Relaxed point defects in GaAl3O6 (R-3)

Each is one defect in a periodic cell, named by the atoms that it adds and removes. Nearby atoms may have rearranged, and its site needn't be the most stable one. Unless it was free, the lattice is the bulk crystal's, which may come from another functional.

One interstitial Cl atom (Al24ClGa8O48, charge -1), loosely relaxed in r2SCAN:
81
Lattice="-9.6274 0 0 -4.8137 -8.3376 0 -4.8137 -2.7792 8.7513" pbc="T T T"
Ga -7.219 -6.938 0.316
Ga -9.653 -2.77 0.355
Ga -4.815 -2.808 0.378
Ga -12.071 -6.858 0.467
O -5.491 -6.858 1.145
O -8.155 -5.497 1.143
O -5.623 -4.356 1.131
O -7.894 -2.646 1.101
O -12.811 -8.478 1.164
O -7.987 -8.442 1.187
O -13.002 -5.452 1.183
O -10.422 -4.237 1.217
O -3.074 -2.655 1.175
O -10.573 -1.319 1.175
O -10.366 -6.63 1.403
O -5.589 -1.627 1.6
Al -14.434 -8.326 2.009
Al -7.225 -4.155 1.981
Al -9.625 -8.301 2.075
Al -12.064 -4.127 2.115
Al -7.198 -1.396 2.449
Al -4.841 -5.537 2.45
Al -2.412 -1.348 2.47
Al -9.654 -5.483 2.562
O -8.662 -4.126 3.247
O -3.967 -4.129 3.243
O -11.123 -8.293 3.327
O -6.272 -8.31 3.318
O -13.702 -7.032 3.31
O -6.495 -5.463 3.297
O -8.879 -1.26 3.288
O -8.887 -7.01 3.369
O -11.349 -5.367 3.38
O -6.558 -2.933 3.365
O -11.314 -2.839 3.368
O -4.025 -1.166 3.378
Al -4.858 -2.732 4.001
Al -9.595 -2.768 4.072
Al -12.04 -6.881 4.151
Al -7.213 -6.939 4.152
Al -14.429 -8.324 4.633
Al -7.225 -4.177 4.639
Al -9.636 -8.322 4.665
Al -11.968 -4.036 4.911
O -10.117 -4.185 5.269
O -3.594 -2.686 5.289
O -15.159 -9.83 5.426
O -8.135 -2.745 5.438
O -10.446 -9.784 5.463
O -12.781 -8.171 5.46
O -7.954 -8.225 5.499
O -15.359 -6.977 5.489
O -10.561 -6.945 5.485
O -7.904 -5.713 5.457
O -12.772 -5.618 5.523
O -5.623 -4.092 5.492
Al -16.914 -9.792 6.223
Al -12.065 -9.688 6.311
Al -14.483 -5.559 6.329
Al -9.558 -5.607 6.304
Al -9.613 -2.848 6.614
O -11.585 -3.17 6.659
Al -4.892 -2.765 6.683
Al -7.2 -7.012 6.792
Al -12.034 -6.944 6.78
O -8.84 -4.349 7.521
O -8.662 -9.829 7.613
O -13.476 -9.71 7.555
O -16.146 -8.542 7.646
O -11.334 -8.428 7.608
O -8.833 -6.852 7.621
O -13.667 -6.79 7.635
O -6.294 -5.666 7.644
O -11.051 -5.638 7.633
O -13.881 -4.257 7.601
O -6.472 -2.627 7.618
Ga -12.15 -4.207 8.231
Ga -9.632 -8.367 8.428
Ga -7.207 -4.185 8.444
Ga -14.431 -8.319 8.505
Cl -10.486 -2.803 8.625

One interstitial Cl atom (Al24ClGa8O48, charge +1), loosely relaxed in r2SCAN:
81
Lattice="-9.6274 0 0 -4.8137 -8.3376 0 -4.8137 -2.7792 8.7513" pbc="T T T"
Cl -5.712 -0.588 0.19
Ga -7.245 -6.946 0.334
Ga -4.728 -2.948 0.261
Ga -12.1 -6.867 0.408
Ga -9.697 -2.791 0.35
O -5.519 -6.837 1.144
O -8.172 -5.488 1.142
O -5.616 -4.331 1.138
O -3.084 -2.662 1.129
O -7.892 -2.634 1.117
O -10.587 -1.317 1.145
O -12.841 -8.455 1.166
O -8.016 -8.449 1.203
O -13.017 -5.448 1.172
O -10.423 -4.281 1.177
O -10.348 -6.732 1.268
O -5.486 -1.552 1.577
Al -14.462 -8.31 1.996
Al -7.227 -4.152 1.988
Al -12.052 -4.134 2.022
Al -9.537 -8.212 2.214
Al -9.648 -5.489 2.473
Al -4.831 -5.533 2.456
Al -7.256 -1.366 2.504
Al -2.408 -1.355 2.46
O -11.1 -8.307 3.321
O -6.29 -8.296 3.297
O -13.707 -7.029 3.305
O -11.328 -5.402 3.324
O -6.491 -5.423 3.291
O -8.696 -4.121 3.268
O -3.905 -4.127 3.293
O -11.315 -2.862 3.286
O -6.505 -2.878 3.32
O -8.911 -1.25 3.279
O -8.882 -6.979 3.366
O -4.01 -1.204 3.431
Al -12.04 -6.917 4.129
Al -7.202 -6.912 4.144
Al -4.82 -2.756 4.132
Al -9.647 -2.749 4.067
Al -14.441 -8.313 4.612
Al -7.224 -4.154 4.616
Al -12.048 -4.148 4.629
Al -9.618 -8.33 4.725
O -15.173 -9.814 5.39
O -7.934 -5.677 5.43
O -10.338 -4.066 5.383
O -5.579 -4.04 5.449
O -8.143 -2.741 5.406
O -10.381 -9.819 5.485
O -12.784 -8.211 5.452
O -7.949 -8.199 5.498
O -15.372 -6.953 5.463
O -10.569 -6.945 5.459
O -12.782 -5.646 5.479
O -12.994 -2.772 5.451
Al -9.604 -5.563 6.25
Al -16.846 -9.701 6.267
Al -12.059 -9.713 6.316
Al -14.484 -5.558 6.288
Al -9.572 -2.787 6.601
Al -12.055 -6.971 6.74
Al -4.855 -2.742 6.734
Al -7.216 -6.965 6.773
O -11.289 -2.685 7.316
O -8.822 -4.326 7.439
O -13.548 -9.798 7.598
O -8.681 -9.789 7.62
O -16.162 -8.466 7.646
O -11.38 -8.444 7.601
O -8.867 -6.858 7.589
O -13.673 -6.782 7.622
O -11.077 -5.661 7.585
O -6.295 -5.636 7.615
O -13.894 -4.257 7.565
O -6.475 -2.616 7.612
Ga -12.264 -4.369 8.245
Ga -9.673 -8.394 8.422
Ga -7.212 -4.169 8.41
Ga -14.44 -8.334 8.454

One interstitial Cl atom (Al24ClGa8O48, charge +3), loosely relaxed in r2SCAN:
81
Lattice="-9.6274 0 0 -4.8137 -8.3376 0 -4.8137 -2.7792 8.7513" pbc="T T T"
Cl -9.634 -0.015 0.008
Ga -9.581 -2.92 0.223
Ga -11.943 -6.852 0.33
Ga -4.827 -2.747 0.341
Ga -7.298 -6.858 0.44
O -7.947 -8.503 1.134
O -10.278 -6.843 1.138
O -13.01 -5.516 1.142
O -10.429 -4.328 1.116
O -7.929 -2.61 1.097
O -10.415 -1.308 1.095
O -5.814 -1.291 1.111
O -12.932 -8.329 1.162
O -8.206 -5.427 1.164
O -5.598 -4.242 1.187
O -3.076 -2.647 1.157
O -5.676 -6.701 1.42
Al -9.638 -8.325 1.986
Al -12.03 -4.166 1.98
Al -7.249 -4.121 2.01
Al -14.516 -8.193 2.308
Al -9.628 -5.533 2.461
Al -4.858 -5.484 2.533
Al -7.243 -1.394 2.456
Al -2.475 -1.383 2.51
O -11.147 -8.319 3.252
O -8.893 -7.065 3.29
O -11.296 -5.431 3.272
O -8.712 -4.128 3.298
O -3.859 -4.133 3.27
O -11.271 -2.856 3.256
O -6.517 -2.868 3.266
O -4.132 -1.261 3.263
O -8.896 -1.228 3.327
O -6.343 -8.373 3.374
O -13.732 -7.002 3.402
O -6.534 -5.398 3.355
Al -4.848 -2.773 3.988
Al -12.01 -6.933 4.12
Al -7.25 -6.929 4.147
Al -9.629 -2.769 4.121
Al -9.628 -8.35 4.628
Al -12.007 -4.189 4.604
Al -7.245 -4.185 4.631
Al -14.409 -8.346 4.768
O -10.362 -9.889 5.424
O -12.722 -5.721 5.396
O -5.523 -4.113 5.351
O -12.913 -2.744 5.374
O -15.126 -9.859 5.487
O -12.74 -8.251 5.484
O -7.985 -8.262 5.491
O -15.397 -6.985 5.48
O -10.544 -6.991 5.451
O -7.961 -5.687 5.478
O -10.364 -4.054 5.459
O -8.111 -2.8 5.498
Al -16.783 -9.735 6.241
Al -14.399 -5.631 6.216
Al -12.015 -9.725 6.294
Al -9.629 -5.588 6.289
Al -4.736 -2.916 6.448
Al -12.007 -7 6.74
Al -7.227 -6.954 6.77
Al -9.62 -2.796 6.763
O -13.576 -4.416 7.327
O -13.443 -9.831 7.638
O -16.182 -8.473 7.592
O -13.659 -6.881 7.561
O -8.829 -6.795 7.635
O -11.051 -5.695 7.586
O -6.246 -5.604 7.609
O -8.983 -4.279 7.611
O -6.325 -2.797 7.595
O -11.308 -2.618 7.615
O -8.838 -9.821 7.654
O -11.328 -8.512 7.652
Ga -11.957 -4.262 8.308
Ga -14.432 -8.378 8.408
Ga -7.32 -4.272 8.417
Ga -9.672 -8.213 8.523

One interstitial Cl atom (Al24ClGa8O48, charge +5), loosely relaxed in r2SCAN:
81
Lattice="-9.6274 0 0 -4.8137 -8.3376 0 -4.8137 -2.7792 8.7513" pbc="T T T"
Ga -7.382 -6.9 0.334
Ga -11.909 -6.836 0.339
Ga -9.595 -2.938 0.34
Ga -4.817 -2.78 0.35
O -7.945 -8.518 1.121
O -12.932 -8.339 1.131
O -5.564 -7.038 1.128
O -10.259 -6.855 1.138
O -13.032 -5.539 1.122
O -8.188 -5.461 1.136
O -10.432 -4.366 1.137
O -7.908 -2.623 1.124
O -10.392 -1.318 1.145
O -5.585 -4.353 1.156
O -3.071 -2.665 1.155
O -5.79 -1.326 1.153
Al -9.625 -8.331 1.992
Al -12.027 -4.178 1.992
Al -7.231 -4.174 1.992
Al -14.443 -8.345 2.38
Al -9.629 -5.56 2.475
Al -4.78 -5.501 2.519
Al -7.187 -1.45 2.516
Al -2.472 -1.392 2.511
O -11.154 -8.32 3.254
O -8.892 -7.078 3.293
O -6.477 -5.5 3.254
O -11.312 -5.439 3.293
O -8.683 -4.163 3.294
O -3.841 -4.141 3.264
O -11.258 -2.861 3.256
O -6.478 -2.943 3.263
O -4.121 -1.259 3.262
O -6.316 -8.384 3.369
O -13.735 -7.017 3.368
O -8.836 -1.279 3.37
Al -4.813 -2.78 3.937
Al -12.022 -6.929 4.132
Al -7.247 -6.949 4.132
Al -9.617 -2.803 4.132
Al -9.638 -8.318 4.618
Al -12.009 -4.171 4.618
Al -7.235 -4.192 4.617
Al -14.441 -8.338 4.809
O -10.418 -9.843 5.381
O -5.523 -4.108 5.379
O -12.941 -2.735 5.383
O -15.131 -9.862 5.487
O -8 -8.263 5.499
O -12.777 -8.177 5.487
O -15.414 -6.98 5.487
O -10.573 -6.958 5.457
O -7.945 -5.682 5.456
O -12.779 -5.622 5.494
O -10.364 -4.042 5.458
O -8.102 -2.801 5.497
Al -16.778 -9.731 6.233
Al -12.069 -9.67 6.233
Al -14.475 -5.62 6.235
Al -9.627 -5.56 6.275
Al -4.817 -2.785 6.367
Al -12.026 -6.945 6.758
Al -7.229 -6.943 6.758
Al -9.63 -2.791 6.76
O -13.469 -9.79 7.595
O -8.879 -9.812 7.621
O -16.189 -8.457 7.595
O -11.349 -8.496 7.627
O -13.671 -6.765 7.596
O -8.825 -6.754 7.612
O -11.068 -5.658 7.614
O -6.225 -5.583 7.627
O -8.994 -4.266 7.614
O -13.691 -4.084 7.614
O -6.325 -2.778 7.617
O -11.313 -2.601 7.628
Ga -14.442 -8.335 8.4
Ga -9.666 -8.172 8.415
Ga -7.341 -4.283 8.416
Ga -11.881 -4.221 8.413
Cl -9.63 -11.113 8.749

One interstitial Cl atom (Al24ClGa8O48, atomic moments summing to 0.9 μB), loosely relaxed in r2SCAN:
81
Lattice="-9.6274 0 0 -4.8137 -8.3376 0 -4.8137 -2.7792 8.7513" pbc="T T T"
Ga -12.045 -6.905 0.29
Ga -7.217 -6.924 0.326
Ga -9.645 -2.775 0.328
Cl -5.309 -0.714 0.284
Ga -4.818 -2.944 0.376
O -12.746 -8.497 1.123
O -5.482 -6.873 1.129
O -12.993 -5.482 1.134
O -8.185 -5.496 1.143
O -5.65 -4.414 1.141
O -7.9 -2.662 1.13
O -3.091 -2.646 1.115
O -10.556 -1.327 1.14
O -10.36 -6.74 1.228
O -10.42 -4.271 1.156
O -7.907 -8.407 1.258
O -5.591 -1.926 1.891
Al -14.416 -8.332 1.974
Al -7.254 -4.179 2.023
Al -12.055 -4.14 1.984
Al -9.549 -8.232 2.188
Al -4.835 -5.567 2.435
Al -9.67 -5.5 2.456
Al -7.252 -1.414 2.516
Al -2.378 -1.342 2.459
O -11.099 -8.311 3.317
O -6.263 -8.3 3.311
O -13.689 -7.046 3.279
O -6.497 -5.459 3.289
O -11.342 -5.405 3.308
O -8.739 -4.152 3.289
O -3.925 -4.131 3.257
O -11.319 -2.865 3.276
O -8.912 -1.251 3.27
O -8.907 -6.979 3.354
O -6.6 -2.957 3.426
O -3.974 -1.167 3.436
Al -12.043 -6.918 4.125
Al -7.213 -6.925 4.132
Al -9.653 -2.754 4.089
Al -4.848 -2.736 4.077
Al -14.449 -8.306 4.612
Al -12.072 -4.14 4.61
Al -9.631 -8.309 4.712
Al -7.259 -4.167 4.678
O -15.202 -9.803 5.395
O -12.787 -8.193 5.444
O -7.949 -5.704 5.415
O -10.393 -4.043 5.406
O -13.034 -2.767 5.403
O -8.192 -2.702 5.392
O -10.402 -9.813 5.453
O -7.97 -8.179 5.494
O -15.371 -6.94 5.459
O -10.576 -6.922 5.468
O -12.789 -5.642 5.458
O -5.593 -4.056 5.475
Al -16.893 -9.698 6.23
Al -12.076 -9.705 6.305
Al -14.471 -5.551 6.302
Al -9.614 -5.53 6.278
Al -9.646 -2.751 6.657
Al -4.863 -2.759 6.713
Al -12.047 -6.929 6.753
Al -7.231 -6.937 6.77
O -8.723 -4.261 7.27
O -11.417 -2.595 7.365
O -13.545 -9.76 7.591
O -8.728 -9.762 7.574
O -16.165 -8.422 7.612
O -11.375 -8.422 7.592
O -13.668 -6.779 7.61
O -8.88 -6.801 7.619
O -11.088 -5.595 7.606
O -6.281 -5.625 7.61
O -13.832 -4.247 7.575
O -6.473 -2.6 7.601
Ga -12.158 -4.166 8.303
Ga -9.656 -8.375 8.413
Ga -14.451 -8.314 8.444
Ga -7.22 -4.166 8.396

One interstitial Cl atom (Al24ClGa8O48, charge +2, atomic moments summing to 0.9 μB), loosely relaxed in r2SCAN:
81
Lattice="-9.6274 0 0 -4.8137 -8.3376 0 -4.8137 -2.7792 8.7513" pbc="T T T"
Cl -5.606 -0.612 0.108
Ga -7.239 -6.942 0.336
Ga -4.736 -3.015 0.311
Ga -12.114 -6.844 0.376
Ga -9.69 -2.812 0.352
O -12.762 -8.485 1.12
O -5.505 -6.855 1.136
O -8.192 -5.508 1.146
O -3.09 -2.663 1.132
O -7.887 -2.642 1.122
O -8.004 -8.452 1.205
O -10.369 -6.809 1.246
O -13.025 -5.446 1.164
O -5.64 -4.363 1.155
O -10.428 -4.317 1.169
O -10.569 -1.332 1.156
O -5.443 -1.516 1.541
Al -14.435 -8.32 1.984
Al -7.244 -4.164 1.995
Al -12.052 -4.146 2.025
Al -9.515 -8.227 2.242
Al -9.649 -5.498 2.477
Al -4.837 -5.545 2.465
Al -7.241 -1.372 2.508
Al -2.393 -1.357 2.479
O -11.09 -8.323 3.331
O -6.286 -8.292 3.299
O -13.693 -7.041 3.286
O -11.323 -5.418 3.32
O -6.501 -5.425 3.304
O -8.697 -4.122 3.267
O -3.902 -4.135 3.293
O -11.311 -2.874 3.28
O -6.489 -2.873 3.303
O -8.901 -1.244 3.263
O -8.888 -6.971 3.375
O -3.999 -1.205 3.44
Al -9.644 -2.746 4.035
Al -12.039 -6.926 4.13
Al -7.205 -6.912 4.15
Al -4.815 -2.759 4.133
Al -14.446 -8.297 4.605
Al -12.053 -4.152 4.631
Al -7.221 -4.147 4.617
Al -9.63 -8.33 4.741
O -15.188 -9.804 5.372
O -10.346 -4.054 5.397
O -5.578 -4.034 5.448
O -8.144 -2.732 5.396
O -10.379 -9.822 5.491
O -12.794 -8.207 5.452
O -7.959 -8.175 5.496
O -15.385 -6.938 5.465
O -10.586 -6.947 5.466
O -12.782 -5.644 5.484
O -7.958 -5.638 5.474
O -12.988 -2.771 5.455
Al -16.863 -9.683 6.247
Al -9.647 -5.57 6.249
Al -12.055 -9.705 6.311
Al -14.487 -5.547 6.29
Al -9.587 -2.724 6.541
Al -12.067 -6.963 6.745
Al -4.86 -2.748 6.735
Al -7.226 -6.952 6.781
O -11.294 -2.669 7.334
O -8.86 -4.269 7.476
O -13.558 -9.794 7.587
O -8.679 -9.789 7.612
O -16.164 -8.464 7.636
O -11.39 -8.44 7.605
O -13.681 -6.773 7.625
O -8.883 -6.844 7.592
O -11.077 -5.644 7.608
O -6.313 -5.624 7.627
O -13.892 -4.254 7.573
O -6.485 -2.616 7.612
Ga -12.261 -4.338 8.277
Ga -9.683 -8.405 8.413
Ga -14.44 -8.33 8.438
Ga -7.18 -4.156 8.457

One interstitial Cl atom (Al24ClGa8O48, charge +4, atomic moments summing to 0.9 μB), loosely relaxed in r2SCAN:
81
Lattice="-9.6274 0 0 -4.8137 -8.3376 0 -4.8137 -2.7792 8.7513" pbc="T T T"
Cl -0.001 -0.001 0
Ga -7.36 -6.904 0.329
Ga -11.921 -6.839 0.288
Ga -4.83 -2.8 0.345
Ga -9.634 -2.921 0.397
O -7.951 -8.517 1.123
O -12.938 -8.361 1.11
O -5.565 -7.042 1.136
O -10.272 -6.869 1.128
O -13.032 -5.556 1.107
O -8.189 -5.473 1.138
O -5.597 -4.381 1.129
O -7.912 -2.63 1.132
O -10.443 -4.387 1.155
O -3.12 -2.701 1.168
O -5.794 -1.336 1.155
O -10.52 -1.502 1.359
Al -9.624 -8.339 1.985
Al -12.048 -4.201 1.998
Al -7.229 -4.183 1.992
Al -14.476 -8.418 2.349
Al -9.64 -5.567 2.469
Al -4.793 -5.544 2.484
Al -7.187 -1.456 2.518
Al -2.446 -1.424 2.508
O -11.15 -8.328 3.256
O -13.742 -7.056 3.346
O -8.896 -7.074 3.281
O -11.32 -5.462 3.295
O -6.479 -5.497 3.256
O -8.688 -4.167 3.294
O -3.865 -4.182 3.261
O -11.289 -2.911 3.308
O -6.471 -2.95 3.262
O -4.113 -1.269 3.26
O -6.32 -8.381 3.39
O -8.825 -1.291 3.39
Al -4.801 -2.8 3.959
Al -12.036 -6.944 4.127
Al -7.248 -6.942 4.131
Al -9.624 -2.809 4.145
Al -9.633 -8.312 4.605
Al -12.008 -4.179 4.619
Al -7.221 -4.177 4.623
Al -14.455 -8.321 4.792
O -10.432 -9.829 5.361
O -7.968 -8.21 5.442
O -5.516 -4.065 5.405
O -12.937 -2.74 5.361
O -15.144 -9.852 5.49
O -12.786 -8.171 5.488
O -10.568 -6.954 5.456
O -15.392 -6.938 5.49
O -7.937 -5.658 5.455
O -12.777 -5.624 5.493
O -10.361 -4.047 5.47
O -8.107 -2.793 5.494
Al -16.811 -9.697 6.242
Al -12.07 -9.665 6.231
Al -14.463 -5.576 6.266
Al -9.617 -5.553 6.281
Al -4.781 -2.703 6.402
Al -12.028 -6.938 6.759
Al -7.209 -6.919 6.753
Al -9.633 -2.781 6.765
O -8.737 -9.618 7.391
O -13.463 -9.783 7.595
O -11.345 -8.49 7.618
O -16.136 -8.419 7.582
O -13.66 -6.739 7.621
O -8.814 -6.733 7.595
O -11.068 -5.647 7.613
O -6.225 -5.564 7.643
O -8.984 -4.252 7.622
O -13.692 -4.079 7.613
O -6.319 -2.759 7.64
O -11.306 -2.603 7.627
Ga -14.426 -8.32 8.406
Ga -9.623 -8.2 8.353
Ga -11.897 -4.216 8.42
Ga -7.336 -4.281 8.463
